Relaxed surfaces of SrTh3N4 (R-3m)

Miller indices refer to the conventional cell with roughly a = 3.7 Å, c = 36.1 Å. A slab's termination, or an adsorbate's site, needn't be the most stable one. Unless it was free, the lattice is the bulk crystal's, which may come from another functional.

A (0001) slab (8 N, 2 Sr and 6 Th atoms), relaxed in r2SCAN:
16
Lattice="3.6872 0 0 0 6.3864 0 0 0 27.6798" pbc="T T F"
Sr 0 6.082 7.994
N 1.844 0.869 9.562
N 0 4.357 9.825
Th 0 2.147 10.647
Th 1.844 5.29 10.958
N 1.844 3.081 12.26
N 0 0.083 12.393
Th 1.844 1.064 13.84
Th 0 4.258 13.84
N 0 2.046 15.287
N 1.844 5.434 15.42
Th 1.844 3.225 16.721
Th 0 6.368 17.033
N 0 4.158 17.855
N 1.844 1.26 18.118
Sr 0 2.433 19.686

A (0001) slab (4 N, 1 Sr and 3 Th atoms), relaxed in r2SCAN with the first 3 atoms held:
8
Lattice="3.6872 0 0 -1.8436 3.1932 0 0 0 25.913" pbc="T T F"
Th 0 2.129 10.848
N 0 0 12.305
Th 1.844 1.064 13.84
Sr 0 0 7.88
N 1.844 1.064 9.491
N 0 2.129 15.111
Th 0 0 17.011
N 1.844 1.064 17.694

A (01-18) slab (16 N, 4 Sr and 12 Th atoms), relaxed in r2SCAN:
32
Lattice="3.6872 0 0 0 14.763 0 0 0 23.7447" pbc="T T F"
Th 1.844 1.855 7.993
N 0 3.34 8.005
Sr 1.844 5.552 7.96
Th 1.844 9.268 8.036
Th 1.844 12.903 8.052
N 0 7.692 8.17
N 0 11.136 8.173
N 0 14.654 8.166
N 1.844 1.656 10.305
N 1.844 9.269 10.362
N 1.844 12.977 10.406
Sr 0 3.721 10.551
N 1.844 5.696 10.598
Th 0 7.419 10.608
Th 0 11.09 10.638
Th 0 14.755 10.621
Th 1.844 5.591 13.124
Th 1.844 9.255 13.106
Th 1.844 12.927 13.136
N 0 14.65 13.147
Sr 1.844 1.862 13.194
N 0 7.368 13.339
N 0 3.926 13.44
N 0 11.076 13.383
N 1.844 5.692 15.579
N 1.844 9.209 15.571
N 1.844 12.653 15.575
N 1.844 2.243 15.74
Th 0 7.443 15.692
Th 0 11.078 15.709
Sr 0 0.031 15.785
Th 0 3.727 15.752

A (0 1 -1 11) slab (40 N, 10 Sr and 30 Th atoms), relaxed in r2SCAN:
80
Lattice="7.3744 0 0 1.8436 16.8085 0 0 0 27.0753" pbc="T T F"
Sr 7.374 0.584 7.505
N 1.703 2.337 8.419
N 5.671 2.337 8.418
Th 3.687 3.65 8.432
Th 7.374 3.892 8.589
N 2.018 5.546 8.921
N 5.357 5.546 8.92
Th 3.687 7.251 9.042
Th 7.375 7.294 9.133
N 1.791 8.958 9.473
N 5.585 8.954 9.472
Th 3.686 10.926 9.558
Th 7.377 10.912 9.556
N 1.855 12.326 9.835
N 5.52 12.355 9.817
Sr 3.697 14.551 9.968
Sr 7.361 14.554 9.97
N 1.843 16.589 10.453
Th 1.853 1.383 10.627
Th 5.521 1.384 10.627
N 5.531 16.54 10.637
N 3.688 3.263 10.798
N 7.374 3.221 10.949
Th 1.834 5.069 11.355
Th 5.541 5.069 11.355
N 3.686 6.963 11.431
N 7.377 6.985 11.48
N 3.693 10.372 11.826
N 7.37 10.375 11.834
Th 1.849 8.698 11.905
Th 5.527 8.696 11.905
Sr 5.532 12.376 12.349
Sr 1.843 12.371 12.352
N 3.658 14.328 12.74
N 7.402 14.33 12.734
Th 1.843 16.022 12.909
Th 5.531 16.031 12.944
N 1.836 1.053 13.119
N 5.538 1.053 13.118
Th 7.375 2.845 13.523
Th 3.687 2.842 13.553
N 1.851 4.634 13.956
N 5.524 4.633 13.957
Th 7.374 6.465 14.131
Th 3.688 6.474 14.166
N 1.873 8.168 14.335
N 5.503 8.166 14.342
Sr 3.688 10.124 14.723
Sr 7.374 10.119 14.727
N 1.838 12.124 15.25
N 5.536 12.12 15.241
Th 3.682 13.798 15.17
Th 7.378 13.799 15.17
N 1.845 15.533 15.644
N 5.529 15.51 15.595
Th 1.853 0.618 15.721
Th 5.52 0.617 15.721
N 3.688 2.466 16.126
N 7.374 2.423 16.278
Th 1.835 4.304 16.448
Th 5.541 4.303 16.448
N 7.374 5.955 16.438
N 3.688 5.906 16.622
Sr 1.833 7.945 17.107
Sr 5.544 7.942 17.105
N 3.676 10.17 17.241
N 7.385 10.14 17.258
Th 1.845 11.57 17.517
Th 5.528 11.583 17.519
N 3.74 13.538 17.603
N 7.32 13.541 17.603
Th 5.531 15.201 17.942
Th 1.843 15.245 18.033
N 1.669 0.14 18.155
N 5.705 0.14 18.155
Th 3.687 1.795 18.487
Th 7.374 2.037 18.644
N 1.984 3.35 18.656
N 5.391 3.35 18.657
Sr 3.688 5.103 19.571

A (01-15) slab (32 N, 8 Sr and 24 Th atoms), relaxed in r2SCAN:
64
Lattice="7.3744 0 0 1.8436 13.1819 0 0 0 27.3056" pbc="T T F"
Th 5.526 2.923 7.842
N 3.988 1.422 8.469
N 7.067 1.424 8.471
Th 7.373 12.755 8.64
Th 3.686 13.029 8.608
N 1.98 11.464 9.074
N 5.394 11.459 9.076
Sr 3.684 9.342 9.238
Sr 7.355 9.179 9.284
N 1.828 7.278 9.756
N 5.549 7.272 9.794
N 5.528 3.741 10.014
Th 7.402 5.747 9.991
Th 3.661 5.79 9.971
N 1.854 4.022 10.563
Th 3.678 2.106 10.796
Th 7.376 2.098 10.801
N 1.844 0.289 10.889
N 5.527 0.175 10.958
Th 1.852 11.643 11.532
Th 5.518 11.641 11.533
N 7.375 10.041 11.805
N 3.683 10.038 11.95
Sr 1.854 8.045 12.221
Sr 5.518 8.013 12.221
N 3.718 5.974 12.327
N 7.35 5.974 12.351
Th 5.535 4.337 12.887
Th 1.847 4.408 12.914
N 3.647 2.673 13.304
N 7.416 2.674 13.308
Th 5.532 0.765 13.633
Th 1.843 0.814 13.672
N 1.802 12.086 13.998
N 5.571 12.088 14.001
Th 3.683 10.423 14.419
Th 7.371 10.353 14.392
N 1.868 8.787 14.954
N 5.501 8.786 14.978
Sr 3.7 6.748 15.085
Sr 7.364 6.715 15.085
N 5.535 4.723 15.355
N 1.843 4.72 15.501
Th 3.7 3.12 15.773
Th 7.366 3.117 15.774
N 1.847 1.404 16.348
N 5.531 1.29 16.417
Th 1.842 12.663 16.504
Th 5.54 12.655 16.509
N 7.364 10.739 16.742
Th 1.816 9.014 17.314
Th 5.557 8.971 17.334
N 3.69 11.02 17.292
N 3.669 7.489 17.512
N 7.39 7.483 17.55
Sr 1.863 5.582 18.021
Sr 5.534 5.419 18.068
N 3.824 3.302 18.229
N 7.238 3.296 18.232
Th 5.532 1.732 18.698
Th 1.845 2.006 18.666
N 0.308 0.154 18.835
N 3.386 0.157 18.836
Th 3.692 11.838 19.464
